Relaxed structures: Fd-3m Ge(111) on I4/mmm Bi2O2Te(101)

4 cells of Ge(111) on 2 of Bi2O2Te(101), with [10-1] along [010]; the film is strained by −0.5% and −4.0% in the plane and +1.4% along its normal. The learned potential PET-MAD placed the film on the substrate, for up to three pairs of terminations. DFT then relaxed up to 6 Å on each side of the interface, with the rest of the substrate held and the rest of the film rigid, and the same atoms of each slab alone.

The strained slab of Fd-3m Ge(111) alone (Ge56H4), relaxed in r2SCAN+rVV10:
60
Lattice="3.9797 0 0 0 13.3053 0 0 0 35.84" pbc="T T F"
Ge 0.004 1.454 6.397
Ge 0.004 8.107 6.397
Ge 1.994 0.351 7.217
Ge 1.994 7.003 7.216
Ge 0.003 3.32 8.019
Ge 1.993 4.747 7.984
Ge 0.003 9.972 8.019
Ge 1.993 11.399 7.984
Ge 1.992 5.811 10.305
Ge 1.992 12.463 10.305
Ge 0.002 2.603 10.36
Ge 0.002 9.256 10.36
Ge 1.992 1.462 11.134
Ge 1.992 8.115 11.134
Ge 0.002 4.815 11.267
Ge 0.002 11.468 11.267
Ge 1.991 1.542 13.65
Ge 0.001 4.869 13.65
Ge 1.991 8.195 13.65
Ge 0.001 11.521 13.65
Ge 0.001 0.458 14.511
Ge 1.991 3.784 14.511
Ge 0.001 7.111 14.511
Ge 1.991 10.437 14.511
Ge 0.001 0.434 16.961
Ge 1.991 3.76 16.961
Ge 0.001 7.086 16.961
Ge 1.991 10.413 16.961
Ge 0.001 2.676 17.823
Ge 1.991 6.002 17.823
Ge 0.001 9.328 17.823
Ge 1.991 12.654 17.823
Ge 0.001 2.651 20.273
Ge 1.991 5.977 20.273
Ge 0.001 9.304 20.273
Ge 1.991 12.63 20.273
Ge 1.991 1.567 21.134
Ge 0.001 4.893 21.134
Ge 1.991 8.219 21.134
Ge 0.001 11.546 21.134
Ge 1.991 1.574 23.582
Ge 0.001 4.9 23.582
Ge 1.991 8.227 23.582
Ge 0.001 11.553 23.582
Ge 0.001 0.493 24.443
Ge 1.991 3.819 24.443
Ge 0.001 7.146 24.443
Ge 1.991 10.472 24.443
Ge 0.001 0.483 26.886
Ge 1.99 3.809 26.886
Ge 0.001 7.135 26.886
Ge 1.99 10.462 26.886
Ge 0.001 2.729 27.709
Ge 1.991 6.055 27.709
Ge 0.001 9.381 27.709
Ge 1.991 12.708 27.709
H 0.002 2.733 29.249
H 1.992 6.06 29.249
H 0.002 9.386 29.249
H 1.992 12.712 29.249
